Relaxed structures from a DFT study of O on As's site at the extrinsic stacking fault on (111) in GaAs (F-43m)

They can include metastable forms, forms that only their symmetry keeps from distorting, and reference structures, such as a clean host or a free molecule. Many lattices were held, and may come from another functional. Learned potentials proposed many of the starting structures, and made any amorphous part.

A periodic cell with the fault and a point defect at one site (83 As, 84 Ga and 1 O atoms, charge +1), relaxed in r2SCAN:
168
Lattice="12.0318 -6.9465 0 0 13.8931 0 0 0 22.9622" pbc="T T T"
Ga 5.996 3.461 0.015
As 8.022 -0.006 2.435
As 12.03 -0.004 2.434
As 10.015 3.464 2.429
As 4.007 6.949 2.435
As 8.008 6.94 2.429
As 12.024 6.941 2.446
As 6.012 10.418 2.434
As 10.038 -3.489 2.464
As 4.001 -0.002 2.464
As 5.973 3.448 2.491
As 1.999 3.465 2.464
As 1.998 10.437 2.465
Ga 12.023 2.312 3.247
Ga 10.011 5.779 3.236
Ga 8.014 9.255 3.247
Ga 6.017 -1.161 3.252
Ga 10.028 -1.165 3.254
Ga 1.993 -1.134 3.295
Ga 0.015 2.292 3.295
Ga 8.011 2.309 3.252
Ga 2.004 5.79 3.252
Ga 6.006 5.782 3.252
Ga 4.006 9.266 3.254
Ga 3.958 2.284 3.35
As 6.015 -1.158 5.71
As 10.024 -1.17 5.713
As 8.009 2.309 5.711
As 12.013 2.296 5.703
As 2.005 5.786 5.71
As 6.005 5.78 5.711
As 10.008 5.777 5.689
As 3.999 9.265 5.713
As 7.996 9.254 5.703
As 12.02 -4.654 5.783
As 1.98 12.735 5.783
As 3.898 2.249 5.866
Ga 4.014 -2.313 6.535
Ga 8.018 -2.325 6.527
Ga 10.014 1.143 6.531
Ga 5.997 1.164 6.515
Ga 0.004 4.631 6.535
Ga 4.007 4.611 6.515
Ga 8.013 4.625 6.524
Ga 11.995 4.604 6.52
Ga 1.996 8.105 6.527
Ga 5.997 8.1 6.531
Ga 9.986 8.085 6.52
Ga 1.862 1.074 6.843
O 1.58 0.911 8.836
As 8.033 -2.311 8.998
As 3.945 -2.191 8.994
As 6.074 1.126 8.991
As 10.076 1.126 9.001
As 0.076 4.511 8.994
As 8.01 4.624 8.999
As 4.013 4.696 8.991
As 12.009 4.656 8.982
As 2.016 8.111 8.998
As 10.038 8.071 8.982
As 6.014 8.162 9.001
Ga 1.889 -0.902 9.662
Ga 0.164 2.086 9.662
Ga 8.053 -4.618 9.829
Ga 6.016 -1.181 9.849
Ga 10.079 -1.219 9.824
Ga 8.085 2.311 9.842
Ga 1.986 5.799 9.849
Ga 6.044 5.845 9.842
Ga 10.003 5.775 9.827
Ga 0.028 9.282 9.829
Ga 3.984 9.336 9.824
Ga 4.408 2.544 9.974
As 2.009 -1.067 12.163
As 0.081 2.272 12.162
As 8.051 -4.625 12.273
As 6.043 -1.154 12.287
As 10.063 -1.156 12.269
As 4.033 2.328 12.328
As 8.055 2.318 12.287
As 2.023 5.809 12.287
As 6.036 5.815 12.287
As 10.046 5.799 12.278
As 0.021 9.284 12.273
As 4.031 9.292 12.269
Ga 10.09 -3.489 13.035
Ga 2.024 10.482 13.035
Ga 6.046 -3.467 13.11
Ga 0.022 0.012 13.111
Ga 4.027 -0.018 13.094
Ga 8.052 -0.002 13.108
Ga 1.999 3.495 13.094
Ga 6.073 3.505 13.125
Ga 10.052 3.492 13.113
Ga 0.021 6.968 13.11
Ga 4.025 6.973 13.108
Ga 8.051 6.958 13.113
As 10.065 -3.479 15.523
As 2.021 10.455 15.523
As 6.038 -3.468 15.573
As 0.012 0.006 15.574
As 4.021 0.005 15.563
As 8.041 0 15.573
As 2.016 3.479 15.562
As 6.033 3.482 15.585
As 10.041 3.482 15.577
As 0.017 6.962 15.573
As 4.022 6.963 15.573
As 8.036 6.953 15.577
Ga 8.054 -4.62 16.38
Ga 6.031 -1.153 16.393
Ga 10.05 -1.166 16.379
Ga 2.017 -1.147 16.396
Ga 0.016 2.318 16.396
Ga 4.021 2.321 16.388
Ga 8.041 2.316 16.399
Ga 2.018 5.798 16.393
Ga 6.027 5.805 16.399
Ga 10.037 5.794 16.404
Ga 0.027 9.284 16.38
Ga 4.016 9.286 16.379
As 8.037 -4.624 18.838
As 10.039 -1.163 18.838
As 0.008 2.318 18.85
As 4.018 2.319 18.845
As 0.015 9.271 18.838
As 4.013 9.274 18.838
As 2.012 -1.153 18.85
As 6.025 -1.154 18.852
As 8.028 2.316 18.853
As 2.013 5.794 18.852
As 6.02 5.793 18.853
As 10.03 5.79 18.86
Ga 10.034 -5.785 19.671
Ga 4.016 -2.309 19.672
Ga 8.034 -2.313 19.668
Ga 2.013 1.162 19.668
Ga 6.021 1.16 19.673
Ga 10.04 1.157 19.652
Ga 0.01 4.631 19.672
Ga 4.016 4.633 19.673
Ga 8.021 4.63 19.678
Ga 2.014 8.113 19.669
Ga 6.023 8.116 19.652
Ga 0.008 11.581 19.671
As 4.011 -2.31 22.132
As 8.031 -2.32 22.13
As 2.007 1.158 22.128
As 6.014 1.155 22.134
As 10.031 1.154 22.112
As 0.005 4.627 22.132
As 4.008 4.629 22.134
As 8.005 4.621 22.14
As 2.007 8.114 22.13
As 6.016 8.109 22.112
As 10.027 8.102 22.129
As -0.001 11.578 22.129
Ga 6.018 -3.472 22.938
Ga 0.002 0 22.945
Ga 8.027 -0.002 22.938
Ga 10.022 3.468 22.934
Ga 0.003 6.946 22.938
Ga 8.015 6.944 22.934
Ga 4.012 6.951 22.938
Ga 10.037 -3.48 22.959
Ga 4.007 0.003 22.957
Ga 2.007 3.467 22.957
Ga 2.005 10.431 22.959

A periodic cell with the fault and a point defect at one site (83 As, 84 Ga and 1 O atoms, charge +1), relaxed in r2SCAN:
168
Lattice="12.0318 -6.9465 0 0 13.8931 0 0 0 22.9622" pbc="T T T"
Ga 10.055 -3.49 0.015
As 4.027 -0.01 2.447
As 8.043 -0.011 2.429
As 10.038 3.467 2.435
As 0.012 6.945 2.435
As 4.021 6.939 2.435
As 8.028 6.936 2.435
As 6.036 10.406 2.429
As 10.077 -3.503 2.491
As 0.017 -0.007 2.464
As 2.02 3.461 2.464
As 6.012 3.452 2.465
As 2.021 10.433 2.465
Ga 6.04 -1.172 3.237
Ga 8.037 2.304 3.247
Ga 4.028 9.254 3.247
Ga 8.041 -4.642 3.252
Ga 10.046 -1.169 3.252
Ga 2.026 -1.138 3.296
Ga 4.004 2.287 3.296
Ga 2.015 5.786 3.252
Ga 6.023 5.777 3.254
Ga 10.034 5.781 3.252
Ga 0.014 9.261 3.254
Ga 0.062 2.28 3.35
As 8.041 -4.641 5.711
As 6.042 -1.173 5.689
As 10.045 -1.17 5.711
As 8.054 2.303 5.703
As 2.013 5.782 5.71
As 6.025 5.772 5.713
As 10.035 5.784 5.71
As 4.037 9.239 5.703
As 0.019 9.262 5.713
As 2.039 -1.162 5.783
As 4.03 2.288 5.784
As 0.122 2.245 5.866
Ga 10.054 -5.787 6.514
Ga 8.038 -2.325 6.525
Ga 6.065 1.134 6.521
Ga 10.054 1.15 6.532
Ga 0.012 4.607 6.514
Ga 4.014 4.627 6.536
Ga 8.033 4.618 6.527
Ga 2.023 8.101 6.527
Ga 6.037 8.085 6.531
Ga 4.056 11.546 6.52
Ga 0.005 11.576 6.536
Ga 2.157 1.069 6.844
O 2.438 0.907 8.838
As 4.041 -2.295 8.982
As 8.039 -2.326 8.999
As 6.012 1.121 8.982
As 10.036 1.213 9.001
As 3.941 4.506 8.995
As 8.016 4.632 8.998
As 0.004 4.695 8.991
As 2.002 8.108 8.998
As 5.973 8.068 9.001
As 9.974 8.068 8.99
As 0.073 11.7 8.994
Ga 2.129 -0.906 9.662
Ga 3.854 2.081 9.663
Ga 6.046 -1.176 9.828
Ga 10.004 -1.104 9.842
Ga 7.996 2.326 9.83
Ga 5.97 5.723 9.824
Ga 2.031 5.796 9.849
Ga 10.033 5.762 9.849
Ga 0.033 9.334 9.824
Ga 3.989 9.278 9.83
Ga 7.963 9.254 9.841
Ga 11.64 -4.405 9.974
As 2.009 -1.07 12.163
As 3.936 2.268 12.164
As 12.015 -4.621 12.328
As 6.003 -1.15 12.278
As 10.013 -1.134 12.288
As 7.998 2.318 12.274
As 12.018 2.343 12.269
As 1.993 5.805 12.287
As 5.985 5.787 12.269
As 10.006 5.79 12.287
As 3.997 9.28 12.274
As 7.994 9.262 12.287
Ga 5.958 3.454 13.035
Ga 1.993 10.479 13.035
Ga 5.996 -3.457 13.113
Ga 9.975 -3.444 13.125
Ga 3.995 0.008 13.112
Ga 7.997 0.008 13.113
Ga 12.023 0.024 13.109
Ga 2.018 3.491 13.094
Ga 10.003 3.477 13.11
Ga 7.996 6.941 13.109
Ga 12.022 6.926 13.094
Ga 3.995 6.964 13.11
As 5.984 3.464 15.523
As 1.997 10.452 15.523
As 12.029 -6.946 15.562
As 6.009 -3.468 15.577
As 10.017 -3.468 15.585
As 4.006 0.002 15.576
As 8.013 0.003 15.577
As 12.028 0.013 15.574
As 2.003 3.475 15.563
As 10.011 3.476 15.573
As 8.008 6.944 15.574
As 4 6.959 15.573
Ga 12.03 -4.63 16.388
Ga 2.002 -1.15 16.397
Ga 6.013 -1.156 16.404
Ga 10.023 -1.146 16.4
Ga 4.002 2.315 16.397
Ga 7.996 2.323 16.38
Ga 2 5.795 16.394
Ga 5.999 5.777 16.379
Ga 10.019 5.791 16.393
Ga 0.002 9.283 16.379
Ga 3.992 9.281 16.38
Ga 8.009 9.259 16.399
As 0.001 2.315 18.845
As 8.012 2.319 18.838
As 6.01 5.78 18.838
As 0.005 9.27 18.838
As 4.003 9.267 18.838
As 2.005 -1.157 18.851
As 6.019 -1.16 18.861
As 10.029 -1.158 18.853
As 4.009 2.314 18.851
As 2.004 5.79 18.852
As 10.025 5.788 18.852
As 8.022 9.259 18.853
Ga 10.03 -5.79 19.672
Ga 4.01 -2.316 19.672
Ga 8.029 -2.32 19.678
Ga 2.005 1.158 19.669
Ga 6.016 1.158 19.672
Ga 10.027 1.165 19.652
Ga 0.003 4.628 19.672
Ga 4.008 4.628 19.672
Ga 8.016 4.629 19.669
Ga 2.004 8.11 19.669
Ga 6.009 8.1 19.652
Ga 0.001 11.581 19.672
As 4.019 -2.319 22.13
As 8.045 -2.33 22.14
As 2.012 1.153 22.129
As 6.023 1.151 22.13
As 10.035 1.158 22.112
As 0.01 4.625 22.134
As 4.013 4.623 22.133
As 8.019 4.622 22.13
As 2.012 8.11 22.13
As 6.019 8.096 22.112
As 10.036 8.097 22.134
As 0.007 11.578 22.133
Ga 4.017 -0.004 22.946
Ga 8.036 -0.007 22.935
Ga 10.033 3.47 22.938
Ga 0.007 6.947 22.938
Ga 4.016 6.942 22.938
Ga 8.024 6.94 22.938
Ga 6.029 10.41 22.934
Ga 0.011 -0.001 22.957
Ga 2.011 3.463 22.957
Ga 6.014 3.462 22.959
Ga 2.014 10.427 22.959

A periodic cell with the fault and a point defect at one site (83 As, 84 Ga and 1 O atoms, charge +1), relaxed in r2SCAN:
168
Lattice="12.0318 -6.9465 0 0 13.8931 0 0 0 22.9622" pbc="T T T"
As 6.012 -3.471 2.421
As 10.026 -3.471 2.43
As 0.001 -0.001 2.438
As 4.015 -0.001 2.43
As 8.022 -0.001 2.429
As 2.008 3.476 2.43
As 6.021 3.475 2.421
As 10.025 3.469 2.43
As 0.001 6.94 2.421
As 4.011 6.946 2.429
As 8.018 6.945 2.43
As 2.008 10.416 2.43
Ga 8.018 -4.629 3.239
Ga 2.009 -1.16 3.243
Ga 6.018 -1.159 3.246
Ga 10.028 -1.157 3.246
Ga 0.001 2.318 3.242
Ga 4.016 2.317 3.239
Ga 8.021 2.314 3.246
Ga 2.007 5.789 3.246
Ga 6.015 5.787 3.246
Ga 10.024 5.786 3.242
Ga 0.001 9.256 3.239
Ga 4.013 9.26 3.246
As 8.018 -4.629 5.699
As 2.009 -1.16 5.7
As 6.018 -1.158 5.703
As 10.027 -1.158 5.703
As 0.001 2.317 5.7
As 4.016 2.317 5.7
As 8.023 2.313 5.703
As 2.007 5.788 5.703
As 6.016 5.788 5.703
As 10.025 5.786 5.7
As 0.001 9.256 5.7
As 4.011 9.26 5.703
Ga 10.026 -5.788 6.51
Ga 4.014 -2.317 6.521
Ga 8.022 -2.315 6.525
Ga 2.009 1.158 6.51
Ga 6.019 1.157 6.525
Ga 10.027 1.155 6.525
Ga 0.001 4.632 6.521
Ga 4.013 4.632 6.525
Ga 8.021 4.629 6.52
Ga 2.008 8.102 6.525
Ga 6.015 8.103 6.525
Ga 0.001 11.574 6.51
As 10.02 -5.785 8.987
As 4.02 -2.321 8.997
As 8.016 -2.312 8.999
As 10.026 1.15 8.999
As 2.013 1.161 8.987
As 6.024 1.16 8.999
As 0.001 4.64 8.997
As 4.017 4.635 8.999
As 8.013 4.625 8.997
As 2.007 8.096 8.999
As 6.01 8.106 8.999
As 0.001 11.568 8.987
Ga 8.012 -4.626 9.806
Ga 2.009 -1.161 9.775
Ga 6.014 -1.15 9.827
Ga 10.021 -1.165 9.827
Ga 0 2.318 9.776
Ga 4.02 2.32 9.806
Ga 8.03 2.312 9.827
Ga 2.011 5.782 9.827
Ga 6.018 5.796 9.827
Ga 10.023 5.786 9.775
Ga 0 9.25 9.806
Ga 4.002 9.259 9.827
As 8.002 -4.62 12.26
As 2.051 -1.184 12.262
As 10.022 -1.169 12.286
As 6.01 -1.149 12.286
As 4.03 2.326 12.26
As 8.033 2.316 12.286
As 0 2.367 12.262
As 2.01 5.778 12.286
As 6.023 5.798 12.286
As 9.982 5.763 12.261
As 0 9.24 12.26
As 3.999 9.263 12.286
Ga 0 -0.001 12.659
Ga 6 -3.464 13.105
Ga 9.99 -3.483 13.116
Ga 4.021 0.036 13.116
Ga 8.021 0 13.115
Ga 10.053 3.446 13.116
Ga 2.042 3.464 13.116
Ga 6.032 3.482 13.105
Ga 0 6.928 13.105
Ga 4.01 6.946 13.115
Ga 8.011 6.982 13.116
Ga 1.979 10.393 13.116
As 10.081 -3.591 15.577
As 6.002 -3.465 15.57
As 3.88 0.012 15.577
As 8.021 0.001 15.581
As 1.949 3.355 15.578
As 6.029 3.482 15.57
As 10.101 3.582 15.578
As 0 6.931 15.57
As 4.01 6.947 15.581
As 8.151 6.958 15.577
As 1.93 10.528 15.578
O 0 0.001 16.03
Ga 8.013 -4.626 16.393
Ga 10.045 -1.22 16.391
Ga 5.953 -1.142 16.391
Ga 1.725 -0.995 16.405
Ga 0 1.993 16.406
Ga 4.019 2.32 16.393
Ga 8.066 2.364 16.391
Ga 1.986 5.726 16.391
Ga 6.079 5.804 16.391
Ga 10.307 5.952 16.405
Ga 0 9.254 16.393
Ga 3.966 9.31 16.391
As 8.023 -4.633 18.847
As 6.007 -1.15 18.839
As 10.024 -1.169 18.839
As 1.967 -1.136 18.847
As 0 2.271 18.847
As 4.008 2.314 18.847
As 8.032 2.319 18.839
As 2.007 5.777 18.839
As 6.024 5.796 18.839
As 10.064 5.811 18.846
As 0 9.265 18.847
As 3.999 9.265 18.839
Ga 3.998 -2.308 19.635
Ga 0 4.616 19.635
Ga 8.034 4.638 19.635
Ga 10.023 -5.787 19.699
Ga 8.014 -2.318 19.659
Ga 2.009 1.16 19.699
Ga 6.017 1.165 19.659
Ga 10.032 1.153 19.66
Ga 4.017 4.628 19.659
Ga 1.999 8.099 19.66
Ga 6.015 8.112 19.66
Ga 0 11.574 19.699
As 10.023 -5.787 22.141
As 3.999 -2.309 22.098
As 8.016 -2.314 22.114
As 2.009 1.159 22.142
As 6.021 1.16 22.114
As 10.027 1.152 22.114
As 0 4.617 22.098
As 4.016 4.633 22.114
As 8.033 4.637 22.097
As 2.005 8.098 22.114
As 6.011 8.107 22.114
As 0 11.573 22.142
Ga 6.007 -3.469 22.924
Ga 10.024 -3.468 22.937
Ga 0 -0.001 22.948
Ga 4.018 -0.001 22.937
Ga 8.022 -0.001 22.935
Ga 2.009 3.479 22.937
Ga 6.025 3.478 22.924
Ga 10.023 3.467 22.937
Ga 0.001 6.936 22.924
Ga 4.011 6.946 22.935
Ga 8.015 6.946 22.937
Ga 2.009 10.414 22.937

A periodic cell with the fault and a point defect at one site (83 As, 84 Ga and 1 O atoms, charge +1), relaxed in r2SCAN:
168
Lattice="12.0318 -6.9465 0 0 13.8931 0 0 0 22.9622" pbc="T T T"
As 10.018 -3.479 2.431
As 3.999 -0.009 2.436
As 12.024 -0.015 2.423
As 1.993 3.467 2.436
As 6.007 3.468 2.446
As 10.021 3.468 2.431
As 8.015 6.943 2.431
As 12.023 6.941 2.436
As 1.997 10.414 2.431
As 6 10.42 2.423
As 8.014 -0.004 2.451
As 4.004 6.941 2.451
Ga 12.025 2.306 3.247
Ga 8.01 9.26 3.247
Ga 12.021 -4.637 3.256
Ga 6.005 -1.164 3.259
Ga 10.023 -1.166 3.258
Ga 3.999 2.308 3.255
Ga 8.017 2.316 3.264
Ga 1.995 5.781 3.259
Ga 6.015 5.784 3.264
Ga 10.019 5.784 3.254
Ga 4.003 9.262 3.258
Ga 1.996 12.728 3.256
As 12.028 -4.635 5.716
As 6.011 -1.161 5.717
As 10.031 -1.164 5.716
As 4.007 2.313 5.713
As 8.025 2.326 5.724
As 12.029 2.316 5.71
As 2 5.785 5.717
As 6.027 5.786 5.724
As 10.029 5.789 5.715
As 4.008 9.268 5.716
As 8.021 9.258 5.71
As 2.001 12.733 5.716
Ga 8.022 -2.318 6.531
Ga 2.002 1.155 6.537
Ga 6.02 1.159 6.528
Ga 10.028 1.154 6.534
Ga 4.014 4.633 6.528
Ga 12.03 4.634 6.545
Ga 2.004 8.105 6.531
Ga 6.014 8.106 6.534
Ga 10.029 8.1 6.545
Ga 4.003 -2.31 6.552
Ga 0.001 4.62 6.552
Ga 8.039 4.641 6.571
As 10.035 -5.787 9.029
As 4 -2.3 9.033
As 8.026 -2.316 9.003
As 2.014 1.162 9.014
As 6.029 1.165 8.999
As 10.033 1.154 9.006
As 0.009 4.612 9.033
As 4.024 4.638 8.999
As 2.008 8.108 9.003
As 6.017 8.111 9.006
As 0.006 11.583 9.029
As 8.065 4.656 9.06
Ga 8.021 -4.628 9.825
Ga 6.024 -1.152 9.816
Ga 10.033 -1.162 9.825
Ga 4.026 2.324 9.809
Ga 8.032 2.321 9.823
Ga 2.015 5.792 9.816
Ga 6.027 5.795 9.823
Ga 0.003 9.26 9.825
Ga 4.01 9.269 9.825
Ga 1.99 -1.135 9.864
Ga 0.012 2.29 9.864
Ga 10.081 5.819 9.918
As 8.024 -4.632 12.28
As 6.044 -1.15 12.27
As 10.039 -1.161 12.281
As 2.021 -1.136 12.349
As 0.027 2.317 12.349
As 4.03 2.326 12.258
As 8.033 2.324 12.279
As 2.026 5.808 12.27
As 6.03 5.794 12.28
As 0.002 9.264 12.28
As 4.015 9.274 12.281
As 10.142 5.855 12.432
Ga 6.021 -3.464 13.094
Ga 10.025 -3.476 13.103
Ga 4.054 0.018 13.087
Ga 8.042 0.004 13.099
Ga 2.043 3.5 13.087
Ga 6.026 3.478 13.092
Ga 10.032 3.494 13.083
Ga 0.012 6.945 13.094
Ga 8.042 6.94 13.083
Ga 4.025 6.961 13.099
Ga 2.003 10.419 13.103
Ga 0.147 0.084 13.405
O 0.436 0.251 15.396
As 4.004 0.034 15.549
As 2.031 3.45 15.549
As 10.093 -3.598 15.561
As 8.025 -0.058 15.569
As 12.024 -0.007 15.566
As 10.026 3.407 15.56
As 6.028 3.48 15.567
As 3.963 6.978 15.568
As 7.964 6.979 15.56
As 6.006 10.416 15.566
As 1.931 10.539 15.561
Ga 1.846 -0.928 16.225
Ga 0.12 2.062 16.226
Ga 8.022 -4.607 16.419
Ga 5.986 -1.171 16.398
Ga 10.055 -1.233 16.391
Ga 4.036 2.33 16.397
Ga 7.994 2.258 16.41
Ga 1.98 5.769 16.398
Ga 5.953 5.792 16.41
Ga 0.022 9.25 16.419
Ga 3.96 9.323 16.391
Ga 9.627 5.558 16.543
As 12.029 -4.723 18.728
As 1.925 12.778 18.728
As 5.986 -1.164 18.844
As 10.008 -1.189 18.838
As 1.986 5.765 18.844
As 3.975 9.261 18.838
As 3.992 2.304 18.851
As 8.001 2.287 18.858
As 12.016 2.292 18.86
As 5.982 5.784 18.858
As 10.002 5.774 18.899
As 7.994 9.259 18.86
Ga 12.014 -2.38 19.6
Ga 3.947 11.593 19.6
Ga 10.011 -5.773 19.656
Ga 7.993 -2.319 19.676
Ga 1.983 1.144 19.672
Ga 5.987 1.144 19.681
Ga 10.011 1.128 19.672
Ga 3.985 4.612 19.681
Ga 7.963 4.597 19.691
Ga 1.989 8.08 19.676
Ga 5.983 8.105 19.672
Ga 0.007 11.555 19.656
As 12.016 -2.354 22.075
As 8.002 -2.32 22.127
As 1.991 1.149 22.121
As 6 1.146 22.133
As 10.013 1.139 22.123
As 3.993 4.622 22.133
As 8.003 4.62 22.137
As 12.02 4.627 22.11
As 1.992 8.089 22.127
As 5.993 8.101 22.123
As 10.018 8.095 22.111
As 3.97 11.582 22.075
Ga 10.012 -3.483 22.936
Ga 3.992 -0.013 22.942
Ga 12.02 -0.033 22.921
Ga 1.986 3.462 22.942
Ga 10.019 3.46 22.935
Ga 8.006 6.946 22.935
Ga 12.021 6.939 22.942
Ga 1.991 10.411 22.936
Ga 5.982 10.425 22.922
Ga 8.006 -0.007 22.957
Ga 5.994 3.46 22.955
Ga 3.997 6.936 22.957

A periodic cell with the fault and a point defect at one site (83 As, 84 Ga and 1 O atoms, charge +1), relaxed in r2SCAN:
168
Lattice="12.0318 -6.9465 0 0 13.8931 0 0 0 22.9622" pbc="T T T"
As 6.008 -3.467 2.423
As 10.026 -3.474 2.431
As 0 0.003 2.437
As 4.011 0.002 2.431
As 2.006 3.473 2.431
As 6.025 3.479 2.423
As 10.026 3.479 2.436
As 0 6.949 2.447
As 8.022 6.949 2.431
As 2.007 10.426 2.436
As 8.023 0 2.451
As 4.01 6.947 2.451
Ga 8.017 -4.628 3.247
Ga 4.015 2.318 3.247
Ga 2.007 -1.153 3.257
Ga 6.012 -1.159 3.258
Ga 10.03 -1.162 3.264
Ga 0.001 2.316 3.254
Ga 8.023 2.321 3.259
Ga 2.002 5.784 3.264
Ga 6.021 5.788 3.258
Ga 10.026 5.793 3.257
Ga 0.001 9.269 3.256
Ga 4.01 9.267 3.259
As 6.01 -1.167 5.717
As 10.034 -1.174 5.724
As 0 2.305 5.715
As 4.009 2.309 5.71
As 8.022 2.314 5.718
As 1.998 5.773 5.724
As 6.023 5.78 5.717
As 10.028 5.786 5.716
As 0 9.258 5.713
As 4.011 9.261 5.718
As 8.024 9.256 5.71
As 2.005 12.732 5.716
Ga 8.019 -2.322 6.534
Ga 10.027 1.147 6.529
Ga 2.002 1.151 6.545
Ga 6.015 1.151 6.531
Ga 4.015 4.624 6.534
Ga 2.006 8.093 6.529
Ga 6.018 8.098 6.531
Ga 10.031 8.097 6.545
Ga 0.001 11.575 6.537
Ga 0.001 4.604 6.57
Ga 8.031 4.629 6.553
Ga 4.002 11.575 6.553
As 8.016 -2.328 9.006
As 2.003 1.141 9.029
As 6.014 1.145 9.003
As 10.027 1.135 8.999
As 4.017 4.618 9.006
As 8.041 4.624 9.034
As 2.005 8.081 8.999
As 6.018 8.092 9.003
As 10.029 8.087 9.029
As 0 11.559 9.014
As 3.991 11.571 9.034
As 0 4.572 9.06
Ga 6.009 -1.17 9.825
Ga 10.026 -1.18 9.823
Ga 4.013 2.305 9.825
Ga 8.023 2.296 9.817
Ga 2.005 5.767 9.823
Ga 6.022 5.777 9.825
Ga 0 9.236 9.81
Ga 4.008 9.243 9.817
Ga 8.018 9.252 9.825
Ga 0 2.244 9.918
Ga 10.054 5.782 9.865
Ga 1.977 12.728 9.865
As 6.007 -1.176 12.281
As 10.028 -1.181 12.28
As 4.009 2.305 12.28
As 8.015 2.279 12.27
As 2.004 5.766 12.28
As 6.025 5.771 12.282
As 0 9.232 12.258
As 4.018 9.226 12.27
As 8.023 9.251 12.28
As 1.993 12.704 12.35
As 0 2.176 12.432
As 10.039 5.757 12.35
Ga 10.042 -3.497 13.083
Ga 4.01 -0.006 13.103
Ga 8.015 -0.029 13.099
Ga 1.99 3.45 13.083
Ga 10.021 3.418 13.088
Ga 6.022 3.455 13.095
Ga 0 6.926 13.092
Ga 4.017 6.918 13.099
Ga 8.022 6.94 13.103
Ga 2.01 10.364 13.087
Ga 6.01 10.401 13.095
Ga 0 13.717 13.407
O 0 13.39 15.4
As 10.06 3.456 15.549
As 1.972 10.402 15.549
As 6.014 -3.471 15.566
As 9.97 -3.448 15.56
As 3.869 -0.003 15.562
As 7.969 0.018 15.569
As 2.062 3.498 15.56
As 6.017 3.476 15.566
As 0 6.924 15.567
As 8.163 6.943 15.562
As 4.063 6.964 15.569
Ga 10.308 5.806 16.227
Ga 1.726 12.753 16.227
Ga 5.937 -1.152 16.391
Ga 9.992 -1.113 16.41
Ga 4.031 2.295 16.42
Ga 8.025 2.34 16.398
Ga 2.041 5.833 16.41
Ga 6.095 5.794 16.392
Ga 0 9.225 16.397
Ga 8.001 9.241 16.419
Ga 4.007 9.287 16.398
Ga 0 2.764 16.542
As 10.104 5.829 18.729
As 1.928 12.775 18.729
As 5.998 -1.135 18.839
As 8.031 2.336 18.845
As 6.033 5.812 18.839
As 4.001 9.282 18.845
As 8.01 -4.614 18.86
As 10.013 -1.135 18.858
As 0 2.336 18.899
As 4.022 2.332 18.861
As 2.019 5.812 18.858
As 0 9.275 18.851
Ga 3.965 -2.276 19.601
Ga 8.067 4.67 19.601
Ga 8.004 -2.295 19.672
Ga 2.027 1.155 19.656
Ga 6.028 1.176 19.677
Ga 10.03 1.182 19.681
Ga 0 4.691 19.69
Ga 4.028 4.651 19.672
Ga 2.002 8.128 19.681
Ga 6.004 8.123 19.677
Ga 10.005 8.101 19.656
Ga 0 11.596 19.672
As 10.029 -5.785 22.111
As 3.986 -2.291 22.075
As 8.012 -2.303 22.124
As 2.003 1.161 22.111
As 6.022 1.168 22.127
As 10.025 1.168 22.133
As 0 4.644 22.136
As 4.02 4.643 22.124
As 8.046 4.656 22.076
As 2.007 8.115 22.133
As 6.01 8.114 22.127
As 0 11.586 22.122
Ga 5.994 -3.455 22.922
Ga 10.019 -3.468 22.936
Ga 0 0.005 22.943
Ga 4.011 0.009 22.936
Ga 2.013 3.478 22.936
Ga 6.038 3.492 22.922
Ga 10.026 3.487 22.942
Ga 8.022 6.955 22.937
Ga 2.007 10.434 22.942
Ga 8.023 0.008 22.957
Ga 0 6.963 22.955
Ga 4.009 6.955 22.957
